Relaxed structures from a DFT study of the reaction Ni(Me-amd)2* → Ni(Me-amd)* + Me-amd* on Ni-terminated δ-Ni2Si(100) (axes b < a < c) precovered with 6.4 CH3 per nm²

They can include metastable forms and reference structures, such as a clean host or a free molecule. Learned potentials proposed many of the starting structures, and made any amorphous part.

A slab (C10H30Ni72Si36), relaxed in rev-vdW-DF2 with the first 48 atoms held:
148
Lattice="13.1821 0 0 -5.6624 11.904 0 0 0 22.5" pbc="T T F"
Ni -0.02 1.707 6
Ni 10.021 3.691 6
Ni 6.881 5.675 6
Ni 3.74 7.659 6
Ni 0.599 9.643 6
Ni -2.542 11.627 6
Ni 4.464 1.849 6.646
Ni 1.323 3.833 6.646
Ni -1.818 5.817 6.646
Ni 8.223 7.801 6.646
Ni 5.083 9.785 6.646
Ni 1.942 11.769 6.646
Si 8.826 1.8 6.872
Si 5.686 3.784 6.872
Si 2.545 5.768 6.872
Si -0.596 7.752 6.872
Si -3.737 9.736 6.872
Si 6.305 11.72 6.872
Si 2.235 1.8 7.232
Si -0.905 3.784 7.232
Si 9.136 5.768 7.232
Si 5.995 7.752 7.232
Si 2.854 9.736 7.232
Si -0.286 11.72 7.232
Ni 11.055 1.849 7.459
Ni 7.914 3.833 7.459
Ni 4.773 5.817 7.459
Ni 1.632 7.801 7.459
Ni -1.508 9.785 7.459
Ni -4.649 11.769 7.459
Ni 6.571 1.707 8.104
Ni 3.43 3.691 8.104
Ni 0.289 5.675 8.104
Ni -2.851 7.659 8.104
Ni 7.19 9.643 8.104
Ni 4.049 11.627 8.104
Ni 3.47 0.277 8.508
Ni 0.33 2.261 8.508
Ni 10.371 4.245 8.508
Ni 7.23 6.229 8.508
Ni 4.09 8.213 8.508
Ni 0.949 10.197 8.508
Ni 12.169 0.135 9.154
Ni 9.028 2.119 9.154
Ni 5.887 4.103 9.154
Ni 2.747 6.087 9.154
Ni -0.394 8.071 9.154
Ni -3.535 10.055 9.154
Si 7.802 0.172 9.345
Si 4.662 2.164 9.325
Si 1.515 4.144 9.345
Si -1.623 6.116 9.348
Si 8.414 8.104 9.329
Si 5.268 10.089 9.348
Si 1.22 0.167 9.75
Si 11.25 2.15 9.782
Si 8.093 4.121 9.787
Si 4.956 6.103 9.787
Si 1.82 8.107 9.782
Si -1.325 10.102 9.75
Ni 5.567 0.124 9.944
Ni 2.431 2.104 9.944
Ni -0.724 4.074 9.988
Ni 9.313 6.062 9.951
Ni 6.185 8.038 9.951
Ni 3.038 10.024 9.988
Ni 10.032 0.255 10.536
Ni 0.632 6.194 10.536
Ni -2.511 8.172 10.519
Ni 7.506 10.171 10.52
Ni 6.918 2.234 10.573
Ni 3.756 4.231 10.573
Ni 0.061 1.702 11.027
Ni 10.059 3.791 10.979
Ni 6.929 5.752 10.988
Ni 3.813 7.736 10.979
Ni 0.559 9.715 11.026
Ni -2.539 11.632 11.099
Ni 4.434 1.803 11.538
Ni 1.279 3.806 11.579
Ni -1.856 5.811 11.61
Ni 8.213 7.786 11.6
Ni 5.092 9.749 11.611
Ni 1.935 11.719 11.579
Si -0.611 7.707 11.988
Si -3.758 9.703 11.958
Si 6.27 11.687 11.988
Si 8.771 1.715 12.109
Si 5.636 3.707 12.078
Si 2.491 5.682 12.109
Ni 11.033 1.858 12.181
Ni 1.649 7.786 12.182
Si 2.191 1.774 12.33
Ni 7.899 3.808 12.252
Ni 4.756 5.794 12.253
Si -0.292 11.67 12.33
Si -0.908 3.835 12.401
Si 9.146 5.817 12.377
Si 6.034 7.784 12.378
Ni -1.526 9.737 12.429
Si 2.9 9.757 12.401
Ni -4.686 11.733 12.429
Ni 6.538 1.686 12.901
Ni 3.423 3.654 12.902
Ni 0.288 5.724 12.927
Ni -2.811 7.761 12.933
Ni 7.263 9.724 12.933
Ni 4.093 11.648 12.927
C 11.782 2.899 14.039
C 2.258 8.917 14.039
H 11.137 1.975 14.051
H 8.056 4.017 14.102
C 8.654 4.983 14.067
H 4.875 6.027 14.102
C 5.483 6.987 14.067
H 1.709 7.933 14.053
C 5.675 0.284 14.241
C 2.521 2.276 14.241
C -1.899 9.007 14.333
C -5.186 11.084 14.333
H -0.462 2.604 14.529
H 1.58 9.635 14.518
H 6.213 1.246 14.579
H 3.158 3.175 14.579
H 9.584 4.759 14.606
H 8.056 5.706 14.637
H 6.388 6.768 14.648
H 4.87 7.729 14.595
H 4.685 0.351 14.711
H 3.002 1.411 14.717
H 1.539 2.452 14.7
H 11.247 3.627 14.663
H -2.532 8.123 14.698
H 3.141 8.757 14.673
H 7.469 10.133 14.698
H 0.589 11.378 14.707
H 13.068 0.001 14.762
H -0.904 8.826 14.762
H -2.363 9.884 14.806
H -4.195 11.042 14.807
C 0.151 5.659 14.872
C 4.085 11.506 14.873
H -0.902 5.699 15.19
H 4.576 10.576 15.198
H 3.05 11.523 15.25
H 10.293 0.46 15.298
H 0.612 4.734 15.254
H 0.684 6.525 15.299

A slab (C10H30Ni72Si36), relaxed in rev-vdW-DF2 with the first 48 atoms held:
148
Lattice="13.1821 0 0 -5.6624 11.904 0 0 0 22.5" pbc="T T F"
Ni -0.02 1.707 6
Ni 10.021 3.691 6
Ni 6.881 5.675 6
Ni 3.74 7.659 6
Ni 0.599 9.643 6
Ni -2.542 11.627 6
Ni 4.464 1.849 6.646
Ni 1.323 3.833 6.646
Ni -1.818 5.817 6.646
Ni 8.223 7.801 6.646
Ni 5.083 9.785 6.646
Ni 1.942 11.769 6.646
Si 8.826 1.8 6.872
Si 5.686 3.784 6.872
Si 2.545 5.768 6.872
Si -0.596 7.752 6.872
Si -3.737 9.736 6.872
Si 6.305 11.72 6.872
Si 2.235 1.8 7.232
Si -0.905 3.784 7.232
Si 9.136 5.768 7.232
Si 5.995 7.752 7.232
Si 2.854 9.736 7.232
Si -0.286 11.72 7.232
Ni 11.055 1.849 7.459
Ni 7.914 3.833 7.459
Ni 4.773 5.817 7.459
Ni 1.632 7.801 7.459
Ni -1.508 9.785 7.459
Ni -4.649 11.769 7.459
Ni 6.571 1.707 8.104
Ni 3.43 3.691 8.104
Ni 0.289 5.675 8.104
Ni -2.851 7.659 8.104
Ni 7.19 9.643 8.104
Ni 4.049 11.627 8.104
Ni 3.47 0.277 8.508
Ni 0.33 2.261 8.508
Ni 10.371 4.245 8.508
Ni 7.23 6.229 8.508
Ni 4.09 8.213 8.508
Ni 0.949 10.197 8.508
Ni 12.169 0.135 9.154
Ni 9.028 2.119 9.154
Ni 5.887 4.103 9.154
Ni 2.747 6.087 9.154
Ni -0.394 8.071 9.154
Ni -3.535 10.055 9.154
Si 7.8 0.172 9.324
Si 4.65 2.162 9.348
Si 1.526 4.136 9.347
Si -1.625 6.126 9.323
Si 8.415 8.102 9.351
Si 5.272 10.087 9.352
Si 11.244 2.155 9.741
Si -1.313 10.088 9.74
Si 1.208 0.174 9.783
Si 8.106 4.123 9.79
Si 4.962 6.116 9.781
Si 1.812 8.099 9.79
Ni 5.578 0.123 9.949
Ni -0.714 4.098 9.949
Ni 2.414 2.082 9.997
Ni 9.322 6.048 9.954
Ni 6.184 8.05 9.989
Ni 3.028 10.024 9.955
Ni 10.053 0.242 10.522
Ni 3.767 4.224 10.549
Ni -2.529 8.191 10.522
Ni 7.519 10.164 10.528
Ni 6.88 2.252 10.56
Ni 0.648 6.189 10.56
Ni -0.061 1.789 11.032
Ni 10.088 3.7 11.041
Ni 6.95 5.758 10.979
Ni 3.785 7.757 10.979
Ni 0.578 9.707 11.041
Ni -2.45 11.626 11.032
Ni 4.437 1.814 11.582
Ni 1.303 3.794 11.581
Ni -1.859 5.802 11.568
Ni 8.22 7.778 11.618
Ni 5.063 9.771 11.619
Ni 1.945 11.726 11.568
Si 8.79 1.761 11.973
Si -0.615 7.703 11.973
Si -3.762 9.698 11.995
Si 6.282 11.68 11.996
Si 5.627 3.71 12.104
Si 2.504 5.684 12.102
Ni 7.885 3.825 12.245
Ni 4.773 5.816 12.189
Ni 1.637 7.772 12.245
Ni -4.647 11.772 12.175
Si -0.932 3.757 12.349
Si -0.299 11.685 12.349
Si 2.259 1.837 12.402
Ni 11.026 1.812 12.426
Si 9.153 5.812 12.379
Si 6.023 7.793 12.407
Ni -1.529 9.743 12.427
Si 2.887 9.771 12.379
Ni 6.586 1.679 12.888
Ni 3.449 3.722 12.947
Ni 0.258 5.676 12.887
Ni -2.778 7.738 12.928
Ni 7.222 9.691 12.918
Ni 4.089 11.727 12.928
C 1.696 0.944 14.04
C 5.462 6.911 14.048
H -4.569 11.895 14.045
H 8.027 4.023 14.09
C 8.687 4.951 14.064
H 4.861 5.959 14.062
H 1.749 7.987 14.089
C 2.308 8.978 14.063
C 5.684 0.327 14.252
C 10.603 1.118 14.328
C -0.576 4.282 14.252
C -1.975 9.063 14.329
H 2.612 0.705 14.599
H 6.28 1.26 14.574
H 1.088 1.668 14.6
H 9.619 4.648 14.56
H 0.013 5.219 14.574
H 6.377 6.683 14.609
H 4.859 7.641 14.603
H 1.637 9.692 14.559
H 9.999 0.204 14.68
H 4.695 0.477 14.704
H -0.018 3.451 14.704
H -1.55 4.394 14.745
H 8.152 5.687 14.68
H -2.542 8.125 14.68
H 3.202 8.807 14.68
H 0.539 11.398 14.745
H 11.593 0.977 14.785
H 10.087 1.974 14.787
H -0.981 8.964 14.788
H -2.528 9.897 14.785
C 3.386 3.625 14.895
C 7.149 9.583 14.863
H 3.859 2.695 15.248
H 2.344 3.655 15.249
H 7.625 8.655 15.216
H 6.105 9.617 15.21
H 3.929 4.482 15.323
H 7.693 10.445 15.284

A slab (C10H30Ni72Si36), relaxed in rev-vdW-DF2 with the first 48 atoms held:
148
Lattice="13.1821 0 0 -5.6624 11.904 0 0 0 22.5" pbc="T T F"
Ni -0.02 1.707 6
Ni 10.021 3.691 6
Ni 6.881 5.675 6
Ni 3.74 7.659 6
Ni 0.599 9.643 6
Ni -2.542 11.627 6
Ni 4.464 1.849 6.646
Ni 1.323 3.833 6.646
Ni -1.818 5.817 6.646
Ni 8.223 7.801 6.646
Ni 5.083 9.785 6.646
Ni 1.942 11.769 6.646
Si 8.826 1.8 6.872
Si 5.686 3.784 6.872
Si 2.545 5.768 6.872
Si -0.596 7.752 6.872
Si -3.737 9.736 6.872
Si 6.305 11.72 6.872
Si 2.235 1.8 7.232
Si -0.905 3.784 7.232
Si 9.136 5.768 7.232
Si 5.995 7.752 7.232
Si 2.854 9.736 7.232
Si -0.286 11.72 7.232
Ni 11.055 1.849 7.459
Ni 7.914 3.833 7.459
Ni 4.773 5.817 7.459
Ni 1.632 7.801 7.459
Ni -1.508 9.785 7.459
Ni -4.649 11.769 7.459
Ni 6.571 1.707 8.104
Ni 3.43 3.691 8.104
Ni 0.289 5.675 8.104
Ni -2.851 7.659 8.104
Ni 7.19 9.643 8.104
Ni 4.049 11.627 8.104
Ni 3.47 0.277 8.508
Ni 0.33 2.261 8.508
Ni 10.371 4.245 8.508
Ni 7.23 6.229 8.508
Ni 4.09 8.213 8.508
Ni 0.949 10.197 8.508
Ni 12.169 0.135 9.154
Ni 9.028 2.119 9.154
Ni 5.887 4.103 9.154
Ni 2.747 6.087 9.154
Ni -0.394 8.071 9.154
Ni -3.535 10.055 9.154
Si 7.805 0.166 9.342
Si 4.656 2.155 9.317
Si 1.511 4.142 9.348
Si 5.278 10.098 9.349
Si -1.632 6.123 9.379
Si 8.425 8.108 9.352
Si 4.967 6.12 9.739
Si 1.196 0.148 9.79
Si 11.244 2.147 9.78
Si 8.091 4.127 9.792
Si 1.824 8.1 9.788
Si -1.325 10.077 9.765
Ni 5.562 0.122 9.947
Ni 2.417 2.087 9.936
Ni 6.192 8.057 9.948
Ni -0.715 4.08 9.986
Ni 9.302 6.045 9.983
Ni 3.042 10.019 9.975
Ni 10.049 0.257 10.546
Ni 3.753 4.22 10.519
Ni 0.586 6.212 10.545
Ni -2.532 8.137 10.518
Ni 6.924 2.214 10.558
Ni 7.528 10.165 10.574
Ni 0.048 1.783 10.978
Ni 10.07 3.777 10.981
Ni 6.846 5.737 11.044
Ni 3.82 7.651 11.031
Ni 0.646 9.73 11.012
Ni -2.506 11.718 11.022
Ni 4.433 1.846 11.563
Ni 1.324 3.792 11.608
Ni -1.834 5.79 11.643
Ni 8.212 7.755 11.589
Ni 5.038 9.739 11.578
Ni 1.927 11.739 11.578
Si 5.666 3.741 11.97
Si 2.516 5.723 11.98
Si 8.791 1.715 12.095
Si -3.778 9.671 12.136
Ni -1.523 9.778 12.122
Si 6.238 11.633 12.093
Ni 11.057 1.836 12.192
Ni 7.915 3.796 12.233
Si -0.647 7.697 12.17
Ni 1.618 7.787 12.19
Ni -4.69 11.747 12.255
Si -0.31 11.699 12.344
Si 2.257 1.824 12.369
Si -0.877 3.81 12.405
Ni 4.742 5.774 12.434
Si 9.161 5.79 12.406
Si 5.973 7.713 12.356
Si 2.858 9.765 12.396
Ni 6.542 1.706 12.889
Ni 3.502 3.764 12.923
Ni 0.355 5.678 12.93
Ni -2.834 7.735 12.949
Ni 7.166 9.621 12.902
Ni 4.064 11.648 12.944
C 11.738 2.933 14.046
C 2.323 8.877 14.044
H 1.093 0.098 14.102
C 1.781 1.003 14.068
H 11.114 1.993 14.06
H 8.001 3.972 14.086
C 8.559 4.96 14.062
H 1.738 7.913 14.056
C 5.686 0.281 14.243
C 4.291 5.086 14.333
C 6.289 8.244 14.262
H 2.702 0.674 14.568
H 6.28 1.214 14.566
H -0.535 2.685 14.608
H 11.149 3.675 14.6
H 7.891 5.676 14.558
H 3.249 8.655 14.592
H 6.874 9.181 14.588
H 1.706 9.587 14.612
H 4.715 0.396 14.739
H 1.269 1.762 14.675
H 3.72 4.151 14.682
H 9.452 4.791 14.68
H 6.825 7.415 14.743
H 5.302 8.371 14.725
H 0.579 11.351 14.694
H 5.282 4.987 14.797
H 3.737 5.921 14.785
C 0.446 5.474 14.865
C -2.936 7.745 14.893
C 4.016 11.55 14.891
H 0.876 4.504 15.154
H 9.198 7.742 15.228
H 4.484 10.618 15.243
H 2.976 11.589 15.249
H 10.232 0.5 15.314
H -0.572 5.567 15.274
H 1.076 6.279 15.278
H -2.419 6.848 15.268
H -2.432 8.646 15.273

A slab (C10H30Ni72Si36), relaxed in rev-vdW-DF2 with the first 48 atoms held:
148
Lattice="13.1821 0 0 -5.6624 11.904 0 0 0 22.5" pbc="T T F"
Ni -0.02 1.707 6
Ni 10.021 3.691 6
Ni 6.881 5.675 6
Ni 3.74 7.659 6
Ni 0.599 9.643 6
Ni -2.542 11.627 6
Ni 4.464 1.849 6.646
Ni 1.323 3.833 6.646
Ni -1.818 5.817 6.646
Ni 8.223 7.801 6.646
Ni 5.083 9.785 6.646
Ni 1.942 11.769 6.646
Si 8.826 1.8 6.872
Si 5.686 3.784 6.872
Si 2.545 5.768 6.872
Si -0.596 7.752 6.872
Si -3.737 9.736 6.872
Si 6.305 11.72 6.872
Si 2.235 1.8 7.232
Si -0.905 3.784 7.232
Si 9.136 5.768 7.232
Si 5.995 7.752 7.232
Si 2.854 9.736 7.232
Si -0.286 11.72 7.232
Ni 11.055 1.849 7.459
Ni 7.914 3.833 7.459
Ni 4.773 5.817 7.459
Ni 1.632 7.801 7.459
Ni -1.508 9.785 7.459
Ni -4.649 11.769 7.459
Ni 6.571 1.707 8.104
Ni 3.43 3.691 8.104
Ni 0.289 5.675 8.104
Ni -2.851 7.659 8.104
Ni 7.19 9.643 8.104
Ni 4.049 11.627 8.104
Ni 3.47 0.277 8.508
Ni 0.33 2.261 8.508
Ni 10.371 4.245 8.508
Ni 7.23 6.229 8.508
Ni 4.09 8.213 8.508
Ni 0.949 10.197 8.508
Ni 12.169 0.135 9.154
Ni 9.028 2.119 9.154
Ni 5.887 4.103 9.154
Ni 2.747 6.087 9.154
Ni -0.394 8.071 9.154
Ni -3.535 10.055 9.154
Si 7.809 0.172 9.345
Si 4.662 2.162 9.322
Si 1.514 4.141 9.34
Si -1.625 6.122 9.344
Si 8.411 8.107 9.349
Si 5.273 10.089 9.376
Si -1.324 10.091 9.739
Si 1.208 0.161 9.767
Si 11.242 2.141 9.785
Si 8.095 4.121 9.786
Si 4.955 6.1 9.789
Si 1.819 8.108 9.782
Ni 5.572 0.121 9.937
Ni 2.429 2.098 9.944
Ni 9.315 6.06 9.946
Ni -0.726 4.082 9.97
Ni 6.181 8.028 9.979
Ni 3.036 10.024 9.99
Ni 0.634 6.196 10.535
Ni -2.531 8.185 10.534
Ni 7.482 10.138 10.509
Ni 10.063 0.232 10.555
Ni 6.917 2.234 10.571
Ni 3.753 4.226 10.571
Ni 0.033 1.788 11.009
Ni 10.06 3.785 10.977
Ni 6.932 5.741 10.992
Ni 3.806 7.735 10.981
Ni 0.546 9.712 11.031
Ni -2.457 11.621 11.084
Ni 4.438 1.811 11.536
Ni 1.289 3.821 11.576
Ni -1.845 5.8 11.601
Ni 8.224 7.769 11.614
Ni 5.089 9.748 11.637
Ni 1.93 11.714 11.574
Si -0.613 7.706 11.986
Si -3.761 9.701 12.04
Si 8.77 1.71 12.098
Si 5.641 3.706 12.074
Si 2.493 5.69 12.107
Ni -4.665 11.764 12.127
Ni 11.027 1.844 12.191
Ni 4.755 5.786 12.246
Ni 1.645 7.79 12.185
Si 6.269 11.659 12.169
Si 2.197 1.785 12.328
Ni 7.903 3.8 12.258
Si -0.29 11.669 12.329
Si -0.901 3.821 12.394
Si 9.16 5.798 12.369
Si 6.029 7.769 12.403
Si 2.896 9.755 12.406
Ni -1.524 9.73 12.471
Ni 6.54 1.684 12.901
Ni 3.427 3.655 12.905
Ni 0.286 5.725 12.927
Ni -2.784 7.734 12.941
Ni 7.28 9.684 12.932
Ni 4.052 11.659 12.949
C 11.786 2.912 14.044
C 2.261 8.908 14.043
H 11.108 2.013 14.067
H 8.043 4.027 14.101
C 8.662 4.982 14.063
H 4.849 5.981 14.101
C 5.459 6.937 14.067
H 1.715 7.922 14.057
C 5.676 0.281 14.239
C 2.506 2.251 14.235
C -1.949 8.991 14.369
H -0.469 2.583 14.531
H 1.585 9.623 14.529
H 6.218 1.241 14.579
H 3.153 3.144 14.575
H 9.586 4.74 14.605
H 8.077 5.717 14.632
H 6.365 6.716 14.646
H 4.853 7.68 14.602
H 4.686 0.35 14.709
H 2.98 1.381 14.709
H 1.527 2.436 14.696
H 11.281 3.662 14.667
H -2.54 8.077 14.725
H 3.149 8.748 14.67
H 0.588 11.374 14.704
H -0.951 8.858 14.809
H -2.465 9.846 14.828
C 0.145 5.672 14.871
C 7.44 9.544 14.866
C 3.946 11.589 14.893
H -0.909 5.708 15.187
H 7.895 8.588 15.165
H 8.054 10.379 15.236
H 2.898 11.594 15.23
H 10.124 0.561 15.318
H 0.61 4.751 15.254
H 0.673 6.542 15.296
H 6.422 9.625 15.28
H 4.443 10.674 15.252

A slab (C10H30Ni72Si36), relaxed in rev-vdW-DF2 with the first 48 atoms held:
148
Lattice="13.1821 0 0 -5.6624 11.904 0 0 0 25" pbc="T T F"
Ni -0.02 1.707 6
Ni 10.021 3.691 6
Ni 6.881 5.675 6
Ni 3.74 7.659 6
Ni 0.599 9.643 6
Ni -2.542 11.627 6
Ni 4.464 1.849 6.646
Ni 1.323 3.833 6.646
Ni -1.818 5.817 6.646
Ni 8.223 7.801 6.646
Ni 5.083 9.785 6.646
Ni 1.942 11.769 6.646
Si 8.826 1.8 6.872
Si 5.686 3.784 6.872
Si 2.545 5.768 6.872
Si -0.596 7.752 6.872
Si -3.737 9.736 6.872
Si 6.305 11.72 6.872
Si 2.235 1.8 7.232
Si -0.905 3.784 7.232
Si 9.136 5.768 7.232
Si 5.995 7.752 7.232
Si 2.854 9.736 7.232
Si -0.286 11.72 7.232
Ni 11.055 1.849 7.459
Ni 7.914 3.833 7.459
Ni 4.773 5.817 7.459
Ni 1.632 7.801 7.459
Ni -1.508 9.785 7.459
Ni -4.649 11.769 7.459
Ni 6.571 1.707 8.104
Ni 3.43 3.691 8.104
Ni 0.289 5.675 8.104
Ni -2.851 7.659 8.104
Ni 7.19 9.643 8.104
Ni 4.049 11.627 8.104
Ni 3.47 0.277 8.508
Ni 0.33 2.261 8.508
Ni 10.371 4.245 8.508
Ni 7.23 6.229 8.508
Ni 4.09 8.213 8.508
Ni 0.949 10.197 8.508
Ni 12.169 0.135 9.154
Ni 9.028 2.119 9.154
Ni 5.887 4.103 9.154
Ni 2.747 6.087 9.154
Ni -0.394 8.071 9.154
Ni -3.535 10.055 9.154
Si 7.794 0.176 9.332
Si 1.52 4.138 9.338
Si -1.627 6.128 9.323
Si 5.28 10.092 9.332
Si 4.656 2.152 9.374
Si 8.416 8.105 9.361
Si 11.239 2.141 9.746
Si 1.817 8.094 9.746
Si 1.199 0.175 9.786
Si 8.11 4.126 9.789
Si 4.956 6.119 9.785
Si -1.308 10.085 9.789
Ni -0.72 4.081 9.941
Ni 3.04 10.033 9.941
Ni 5.568 0.103 9.988
Ni 2.413 2.098 9.986
Ni 9.326 6.053 9.968
Ni 6.173 8.047 9.965
Ni 10.045 0.251 10.544
Ni 6.877 2.251 10.548
Ni 3.792 4.198 10.545
Ni 0.619 6.204 10.543
Ni -2.536 8.217 10.517
Ni 7.56 10.166 10.515
Ni -0.059 1.779 11.033
Ni 10.102 3.68 11.039
Ni 6.925 5.748 10.968
Ni 3.707 7.726 11.023
Ni 0.685 9.628 11.046
Ni -2.493 11.71 10.98
Ni 4.441 1.813 11.633
Ni 1.281 3.799 11.577
Ni -1.827 5.768 11.56
Ni 8.192 7.751 11.624
Ni 5.027 9.749 11.572
Ni 1.924 11.733 11.565
Si 8.787 1.744 12.036
Si 2.507 5.699 12.002
Si -0.625 7.7 12.038
Si 6.26 11.657 12.016
Si 5.63 3.699 12.152
Ni 7.897 3.83 12.215
Ni 4.771 5.8 12.212
Si -3.794 9.649 12.154
Ni -1.53 9.775 12.216
Ni -4.659 11.746 12.212
Si 2.246 1.822 12.4
Si -0.928 3.753 12.359
Si 9.156 5.78 12.378
Si 5.997 7.773 12.376
Si 2.821 9.71 12.359
Si -0.269 11.741 12.402
Ni 11.011 1.777 12.462
Ni 1.606 7.717 12.46
Ni -2.81 7.66 12.829
Ni 7.168 9.678 12.826
Ni 6.629 1.712 12.938
Ni 3.403 3.744 12.931
Ni 0.274 5.696 12.938
Ni 4.042 11.638 12.935
H 1.073 0.011 14.079
C 1.66 0.979 14.052
H 8.009 3.996 14.091
C 8.648 4.927 14.062
H 4.83 5.996 14.085
C 5.427 6.955 14.056
H -1.452 9.94 14.084
C -0.801 10.866 14.058
C -0.676 4.256 14.271
C 3.057 10.215 14.271
C 10.939 1.428 14.435
C 1.559 7.332 14.429
H 2.563 0.781 14.645
H 1.027 1.71 14.571
H 9.572 4.658 14.589
H -0.339 5.275 14.621
H 8.089 5.676 14.639
H 6.333 6.748 14.64
H 4.802 7.695 14.574
H 0.117 10.585 14.59
H 3.401 11.233 14.616
H -1.353 11.618 14.639
H 11.986 1.6 14.72
H -1.69 4.189 14.687
H 2.607 7.529 14.695
H 2.038 10.164 14.677
H -0.025 3.524 14.764
H 3.694 9.479 14.776
H 10.673 0.458 14.888
C 6.703 1.571 14.882
H 10.286 2.195 14.875
C 3.238 3.735 14.873
H 1.337 6.347 14.871
H 0.897 8.077 14.894
H 7.024 0.572 15.211
H 2.187 3.686 15.195
H 5.694 1.777 15.273
H 7.405 2.318 15.286
H 3.779 2.858 15.264
H 3.692 4.649 15.289
